Relaxed crystal structures

VO (P21212), relaxed in r2SCAN+U:
{"group": "P2_12_12", "cell": {"a": 5.021, "b": 5.54, "c": 2.868}, "sites": [["V", "4c", 0.1701, 0.2474, 0.2785], ["O", "2a", 0, 0, 0.7729], ["O", "2b", 0, 0.5, 0.7499]]}
